Relaxed structures from a DFT study of Al(CH3CH(CH2)CH3)Cp adsorbed on Al/Ni-terminated NiAl(110)

They can include metastable forms and reference structures, such as a clean host or a free molecule. Learned potentials proposed many of the starting structures, and made any amorphous part.

A slab (Al57C9H14Ni56), relaxed in rev-vdW-DF2 with the first 56 atoms held:
136
Lattice="14.112 0 0 -4.704 11.6418 0 0 0 25" pbc="T T F"
Ni 0 0 6
Ni 7.056 0 6
Al 4.704 0.832 6
Al 11.76 0.832 6
Ni 2.352 1.663 6
Ni 9.408 1.663 6
Al 0 2.495 6
Al 7.056 2.495 6
Ni 4.704 3.326 6
Ni 11.76 3.326 6
Al 2.352 4.158 6
Al 9.408 4.158 6
Ni 0 4.989 6
Ni 7.056 4.989 6
Al -2.352 5.821 6
Al 4.704 5.821 6
Ni 2.352 6.652 6
Ni 9.408 6.652 6
Al 0 7.484 6
Al 7.056 7.484 6
Ni -2.352 8.316 6
Ni 4.704 8.316 6
Al 2.352 9.147 6
Al 9.408 9.147 6
Ni 0 9.979 6
Ni 7.056 9.979 6
Al -2.352 10.81 6
Al 4.704 10.81 6
Ni 3.528 0 8.037
Ni 10.584 0 8.037
Al 1.176 0.832 8.037
Al 8.232 0.832 8.037
Ni 5.88 1.663 8.037
Ni 12.936 1.663 8.037
Al 3.528 2.495 8.037
Al 10.584 2.495 8.037
Ni 1.176 3.326 8.037
Ni 8.232 3.326 8.037
Al -1.176 4.158 8.037
Al 5.88 4.158 8.037
Ni 3.528 4.989 8.037
Ni 10.584 4.989 8.037
Al 1.176 5.821 8.037
Al 8.232 5.821 8.037
Ni -1.176 6.652 8.037
Ni 5.88 6.652 8.037
Al 3.528 7.484 8.037
Al 10.584 7.484 8.037
Ni 1.176 8.316 8.037
Ni 8.232 8.316 8.037
Al -1.176 9.147 8.037
Al 5.88 9.147 8.037
Ni -3.528 9.979 8.037
Ni 3.528 9.979 8.037
Al 1.176 10.81 8.037
Al 8.232 10.81 8.037
Ni 9.402 1.663 10.038
Ni 4.705 3.319 10.043
Ni 11.75 3.331 10.03
Ni 0.001 4.992 10.026
Ni 7.055 4.989 10.044
Ni 2.357 6.656 10.043
Ni 9.401 6.658 10.042
Ni 4.707 8.316 10.043
Ni 0.007 9.995 10.033
Ni 7.057 9.974 10.044
Ni 7.048 0.004 10.052
Al 4.693 0.829 10.098
Al 11.757 0.829 10.065
Ni 2.347 1.654 10.072
Al -0.007 2.497 10.077
Al 7.053 2.494 10.077
Al 2.36 4.161 10.057
Al 9.404 4.162 10.075
Al 4.706 5.818 10.076
Al 11.755 5.824 10.064
Al 0.003 7.479 10.063
Al 7.053 7.482 10.072
Ni -2.37 8.331 10.051
Al 2.359 9.153 10.064
Al 9.405 9.152 10.086
Al -2.351 10.817 10.062
Al 4.701 10.81 10.074
Ni -4.695 11.64 10.085
Ni 10.589 0 11.992
Ni 12.907 1.646 11.993
Ni 5.888 1.662 12.011
Ni 8.229 3.329 11.999
Ni 1.196 3.358 11.97
Ni 3.523 4.986 11.998
Ni 10.587 4.998 11.995
Ni -1.189 6.642 11.987
Ni 5.88 6.651 12.001
Ni 1.207 8.316 11.979
Ni 8.213 8.303 12.002
Ni 3.525 9.978 11.999
Al -1.124 9.106 12.082
Ni -3.483 10.013 12.066
Ni -1.236 11.602 12.077
Al 8.237 0.831 12.202
Al 1.153 0.877 12.24
Al 3.54 2.49 12.189
Al 10.569 2.503 12.184
Al -1.174 4.161 12.169
Al 5.877 4.158 12.2
Al 1.173 5.829 12.195
Al 8.232 5.817 12.203
Al 3.537 7.48 12.202
Al 10.569 7.497 12.176
Al 5.875 9.15 12.205
Al 1.168 10.812 12.204
Al 8.237 10.783 12.205
Al -2.464 10.485 14.189
H -1.405 7.423 14.333
H 12.867 1.762 14.494
H 1.341 2.417 14.802
C 13.649 1.11 14.888
C 0.895 1.447 15.018
H -0.249 9.554 15.107
H 10.428 7.834 15.267
C -1.493 7.799 15.38
C -1.302 9.324 15.36
H 7.807 10.896 15.401
C 8.751 11.438 15.379
C 1.572 0.337 15.616
H 0.603 7.337 15.76
H 11.104 6.301 15.858
C -2.879 7.395 15.882
C -4.132 10.96 15.855
H 2.531 0.412 16.137
H -0.515 6.004 16.151
C -0.389 7.099 16.175
H -1.447 9.71 16.391
H -3.974 10.025 16.392
H -3.032 7.73 16.922
H -0.401 7.42 17.229

A slab (Al57C9H14Ni56), relaxed in rev-vdW-DF2 with the first 56 atoms held:
136
Lattice="14.112 0 0 -4.704 11.6418 0 0 0 25" pbc="T T F"
Ni 0 0 6
Ni 7.056 0 6
Al 4.704 0.832 6
Al 11.76 0.832 6
Ni 2.352 1.663 6
Ni 9.408 1.663 6
Al 0 2.495 6
Al 7.056 2.495 6
Ni 4.704 3.326 6
Ni 11.76 3.326 6
Al 2.352 4.158 6
Al 9.408 4.158 6
Ni 0 4.989 6
Ni 7.056 4.989 6
Al -2.352 5.821 6
Al 4.704 5.821 6
Ni 2.352 6.652 6
Ni 9.408 6.652 6
Al 0 7.484 6
Al 7.056 7.484 6
Ni -2.352 8.316 6
Ni 4.704 8.316 6
Al 2.352 9.147 6
Al 9.408 9.147 6
Ni 0 9.979 6
Ni 7.056 9.979 6
Al -2.352 10.81 6
Al 4.704 10.81 6
Ni 3.528 0 8.037
Ni 10.584 0 8.037
Al 1.176 0.832 8.037
Al 8.232 0.832 8.037
Ni 5.88 1.663 8.037
Ni 12.936 1.663 8.037
Al 3.528 2.495 8.037
Al 10.584 2.495 8.037
Ni 1.176 3.326 8.037
Ni 8.232 3.326 8.037
Al -1.176 4.158 8.037
Al 5.88 4.158 8.037
Ni 3.528 4.989 8.037
Ni 10.584 4.989 8.037
Al 1.176 5.821 8.037
Al 8.232 5.821 8.037
Ni -1.176 6.652 8.037
Ni 5.88 6.652 8.037
Al 3.528 7.484 8.037
Al 10.584 7.484 8.037
Ni 1.176 8.316 8.037
Ni 8.232 8.316 8.037
Al -1.176 9.147 8.037
Al 5.88 9.147 8.037
Ni -3.528 9.979 8.037
Ni 3.528 9.979 8.037
Al 1.176 10.81 8.037
Al 8.232 10.81 8.037
Ni -0.001 0.004 10.048
Ni 2.35 1.662 10.044
Ni 4.694 3.32 10.028
Ni 11.763 3.319 10.043
Ni 0 4.99 10.044
Ni 7.055 4.994 10.028
Ni 2.348 6.662 10.045
Ni 9.415 6.655 10.036
Ni -2.349 8.313 10.044
Ni 4.691 8.319 10.041
Ni 0.006 9.974 10.047
Ni 7.054 10 10.045
Al 4.699 0.822 10.057
Al 11.758 0.832 10.089
Ni 9.407 1.652 10.088
Al 0.002 2.496 10.073
Al 7.056 2.501 10.078
Al 2.349 4.162 10.074
Al 9.411 4.156 10.066
Al -2.349 5.817 10.074
Al 4.697 5.816 10.062
Al 0.001 7.484 10.078
Al 7.063 7.479 10.06
Al 2.357 9.156 10.094
Al 9.412 9.153 10.063
Al -2.351 10.808 10.076
Al 4.7 10.81 10.06
Ni 2.364 11.64 10.071
Ni 3.533 0.002 11.996
Ni 5.842 1.651 11.969
Ni 12.957 1.666 12.003
Ni 1.178 3.328 12
Ni 8.258 3.343 11.998
Ni 3.523 4.996 11.996
Ni 10.584 4.978 11.993
Ni -1.179 6.648 12.001
Ni 5.872 6.627 11.977
Ni 1.169 8.31 12.01
Ni 8.265 8.316 11.979
Ni -3.533 9.974 11.998
Al 5.93 9.087 12.086
Ni 3.594 10.015 12.08
Ni 5.827 11.608 12.059
Al 1.183 0.827 12.202
Al 8.191 0.866 12.241
Al 3.522 2.501 12.202
Al 10.61 2.474 12.208
Al 5.869 4.149 12.169
Al -1.176 4.157 12.204
Al 1.174 5.82 12.205
Al 8.233 5.835 12.182
Al 3.523 7.495 12.179
Al 10.592 7.474 12.202
Al -1.179 9.147 12.201
Al 1.18 10.797 12.195
Al 8.224 10.814 12.202
Al 4.923 10.716 14.156
H 8.142 3.426 14.484
H 5.098 7.472 14.475
H 6.729 1.179 14.87
C 8.535 2.482 14.866
C 7.798 1.302 15.039
H 6.848 9.214 14.999
C 9.865 2.262 15.314
H 10.671 2.995 15.304
C 5.797 9.327 15.329
H 3.08 8.625 15.383
C 5.159 7.94 15.483
C 8.669 0.315 15.617
C 9.955 0.957 15.802
H 7.037 6.909 15.892
C 3.737 8.028 16.039
H 3.281 7.03 16.139
H 3.606 11.113 16.214
H 10.827 0.51 16.278
C 6.032 7.01 16.331
H 5.849 9.8 16.332
H 5.59 6.004 16.406
H 3.739 8.496 17.038
H 6.15 7.407 17.353

A slab (Al57C9H14Ni56), relaxed in rev-vdW-DF2 with the first 56 atoms held:
136
Lattice="14.112 0 0 -4.704 11.6418 0 0 0 25" pbc="T T F"
Ni 0 0 6
Ni 7.056 0 6
Al 4.704 0.832 6
Al 11.76 0.832 6
Ni 2.352 1.663 6
Ni 9.408 1.663 6
Al 0 2.495 6
Al 7.056 2.495 6
Ni 4.704 3.326 6
Ni 11.76 3.326 6
Al 2.352 4.158 6
Al 9.408 4.158 6
Ni 0 4.989 6
Ni 7.056 4.989 6
Al -2.352 5.821 6
Al 4.704 5.821 6
Ni 2.352 6.652 6
Ni 9.408 6.652 6
Al 0 7.484 6
Al 7.056 7.484 6
Ni -2.352 8.316 6
Ni 4.704 8.316 6
Al 2.352 9.147 6
Al 9.408 9.147 6
Ni 0 9.979 6
Ni 7.056 9.979 6
Al -2.352 10.81 6
Al 4.704 10.81 6
Ni 3.528 0 8.037
Ni 10.584 0 8.037
Al 1.176 0.832 8.037
Al 8.232 0.832 8.037
Ni 5.88 1.663 8.037
Ni 12.936 1.663 8.037
Al 3.528 2.495 8.037
Al 10.584 2.495 8.037
Ni 1.176 3.326 8.037
Ni 8.232 3.326 8.037
Al -1.176 4.158 8.037
Al 5.88 4.158 8.037
Ni 3.528 4.989 8.037
Ni 10.584 4.989 8.037
Al 1.176 5.821 8.037
Al 8.232 5.821 8.037
Ni -1.176 6.652 8.037
Ni 5.88 6.652 8.037
Al 3.528 7.484 8.037
Al 10.584 7.484 8.037
Ni 1.176 8.316 8.037
Ni 8.232 8.316 8.037
Al -1.176 9.147 8.037
Al 5.88 9.147 8.037
Ni -3.528 9.979 8.037
Ni 3.528 9.979 8.037
Al 1.176 10.81 8.037
Al 8.232 10.81 8.037
Ni 0.003 0.01 10.042
Ni 2.35 1.664 10.045
Ni 4.702 3.324 10.045
Ni 0.005 4.994 10.034
Ni 7.048 4.99 10.029
Ni 2.352 6.655 10.044
Ni 9.406 6.661 10.029
Ni -2.353 8.32 10.044
Ni 4.687 8.315 10.033
Ni -0.001 9.981 10.046
Ni 2.351 11.638 10.044
Al 4.703 0.832 10.076
Al 11.764 0.841 10.072
Ni 9.423 1.656 10.08
Al 0 2.501 10.077
Al 7.053 2.49 10.059
Ni 11.75 3.32 10.077
Al 2.353 4.159 10.075
Al 9.405 4.159 10.07
Al -2.347 5.826 10.061
Al 4.699 5.82 10.071
Al 0 7.488 10.076
Al 7.053 7.486 10.066
Al 2.346 9.148 10.077
Al 9.405 9.151 10.072
Ni 7.043 10.003 10.059
Al -2.351 10.813 10.073
Al 4.697 10.813 10.072
Ni 3.529 0.001 11.999
Ni 5.887 1.668 11.997
Ni 12.937 1.679 12.008
Ni 1.184 3.329 12.002
Ni 8.214 3.318 11.97
Ni 3.529 4.99 12
Ni 10.593 5.001 11.972
Ni 5.874 6.646 11.989
Ni -1.182 6.659 11.996
Ni 1.173 8.318 12.005
Ni 8.227 8.315 11.995
Ni -3.525 9.982 11.997
Ni 3.516 9.975 12.007
Al 5.864 9.126 12.118
Ni 5.893 11.641 12.06
Al 1.182 0.836 12.203
Al 8.229 0.825 12.185
Al 3.532 2.494 12.201
Al -1.157 4.177 12.168
Al 5.88 4.16 12.2
Al 1.175 5.824 12.198
Al 8.23 5.815 12.179
Al 3.523 7.48 12.203
Al 10.58 7.486 12.194
Al -1.177 9.15 12.202
Al 1.173 10.815 12.208
Al 8.25 10.815 12.155
Al 10.569 2.496 12.299
H 7.721 8.63 14.328
Al 5.954 11.3 14.353
H 10.429 4.083 14.557
C 10.453 3.059 14.931
H 8.283 2.537 15.024
H 5.311 8.921 15.092
C 9.318 2.267 15.225
H 12.636 2.716 15.283
C 11.609 2.367 15.367
C 7.459 8.843 15.393
C 6.122 9.603 15.413
H 8.764 10.607 15.404
H 6.569 6.865 15.617
C 9.755 1.067 15.826
C 11.209 1.14 15.925
H 9.556 9.113 15.937
H 8.302 6.929 16.03
C 8.607 9.671 15.969
C 7.351 7.483 16.086
H 9.117 0.349 16.345
H 11.841 0.471 16.508
H 5.881 9.87 16.463
H 8.409 9.94 17.021
H 7.092 7.606 17.151

A slab (Al57C9H14Ni56), relaxed in rev-vdW-DF2 with the first 56 atoms held:
136
Lattice="14.112 0 0 -4.704 11.6418 0 0 0 25" pbc="T T F"
Ni 0 0 6
Ni 7.056 0 6
Al 4.704 0.832 6
Al 11.76 0.832 6
Ni 2.352 1.663 6
Ni 9.408 1.663 6
Al 0 2.495 6
Al 7.056 2.495 6
Ni 4.704 3.326 6
Ni 11.76 3.326 6
Al 2.352 4.158 6
Al 9.408 4.158 6
Ni 0 4.989 6
Ni 7.056 4.989 6
Al -2.352 5.821 6
Al 4.704 5.821 6
Ni 2.352 6.652 6
Ni 9.408 6.652 6
Al 0 7.484 6
Al 7.056 7.484 6
Ni -2.352 8.316 6
Ni 4.704 8.316 6
Al 2.352 9.147 6
Al 9.408 9.147 6
Ni 0 9.979 6
Ni 7.056 9.979 6
Al -2.352 10.81 6
Al 4.704 10.81 6
Ni 3.528 0 8.037
Ni 10.584 0 8.037
Al 1.176 0.832 8.037
Al 8.232 0.832 8.037
Ni 5.88 1.663 8.037
Ni 12.936 1.663 8.037
Al 3.528 2.495 8.037
Al 10.584 2.495 8.037
Ni 1.176 3.326 8.037
Ni 8.232 3.326 8.037
Al -1.176 4.158 8.037
Al 5.88 4.158 8.037
Ni 3.528 4.989 8.037
Ni 10.584 4.989 8.037
Al 1.176 5.821 8.037
Al 8.232 5.821 8.037
Ni -1.176 6.652 8.037
Ni 5.88 6.652 8.037
Al 3.528 7.484 8.037
Al 10.584 7.484 8.037
Ni 1.176 8.316 8.037
Ni 8.232 8.316 8.037
Al -1.176 9.147 8.037
Al 5.88 9.147 8.037
Ni -3.528 9.979 8.037
Ni 3.528 9.979 8.037
Al 1.176 10.81 8.037
Al 8.232 10.81 8.037
Ni 2.344 1.648 10.032
Ni 9.406 1.668 10.044
Ni 11.756 3.326 10.043
Ni -0.007 4.987 10.042
Ni 7.062 4.983 10.042
Ni 2.351 6.651 10.026
Ni 9.407 6.653 10.044
Ni -2.355 8.323 10.042
Ni 4.714 8.312 10.029
Ni 7.06 9.979 10.039
Ni 7.046 0.002 10.084
Al 4.703 0.826 10.063
Al 11.761 0.832 10.075
Al -0.009 2.489 10.063
Al 7.056 2.488 10.09
Ni 4.721 3.313 10.05
Al 2.348 4.165 10.063
Al 9.409 4.16 10.073
Al -2.355 5.824 10.076
Al 4.709 5.819 10.065
Al -0.009 7.482 10.058
Al 7.059 7.48 10.075
Al 2.358 9.145 10.076
Al 9.41 9.148 10.078
Ni 0.004 9.991 10.073
Al -2.342 10.813 10.097
Al 4.707 10.814 10.063
Ni -4.697 11.638 10.051
Ni 12.938 1.664 11.999
Ni 1.142 3.327 11.976
Ni 8.251 3.337 12.003
Ni 3.541 5.003 11.988
Ni 10.583 4.991 12.001
Ni 5.876 6.644 11.996
Ni -1.173 6.657 11.997
Ni 1.156 8.287 11.97
Ni 8.232 8.313 12
Ni -3.536 9.98 12.011
Ni 3.556 9.995 11.987
Ni 5.872 11.64 11.994
Ni 3.586 0.04 12.073
Ni 5.826 1.627 12.075
Al 3.473 2.539 12.077
Al 1.183 0.83 12.202
Al 8.225 0.856 12.201
Al 10.588 2.491 12.206
Al 5.895 4.144 12.178
Al -1.187 4.163 12.202
Al 1.178 5.814 12.193
Al 8.231 5.825 12.203
Al 3.526 7.485 12.172
Al 10.585 7.484 12.2
Al 5.891 9.139 12.189
Al -1.19 9.151 12.185
Al 1.201 10.765 12.25
Al 8.226 10.812 12.202
Al 4.758 1.16 14.193
H 3.721 4.251 14.315
H 3.481 9.893 14.544
H 0.899 9.207 14.813
C 2.689 10.532 14.936
H 2.519 2.136 15.023
C 1.332 10.178 15.045
C 3.566 2.341 15.317
H 5.976 3.792 15.283
C 7.564 0.202 15.432
C 3.785 3.861 15.36
H 8.5 0.758 15.465
C 0.633 11.278 15.634
H 1.689 4.345 15.715
C 6.32 0.668 15.888
C 5.168 4.238 15.889
H 5.314 5.33 15.879
C 2.679 4.571 16.143
H 2.817 5.664 16.128
H -0.343 11.201 16.121
H 3.664 1.943 16.349
H 6.146 1.591 16.438
H 5.298 3.891 16.929
H 2.673 4.244 17.196
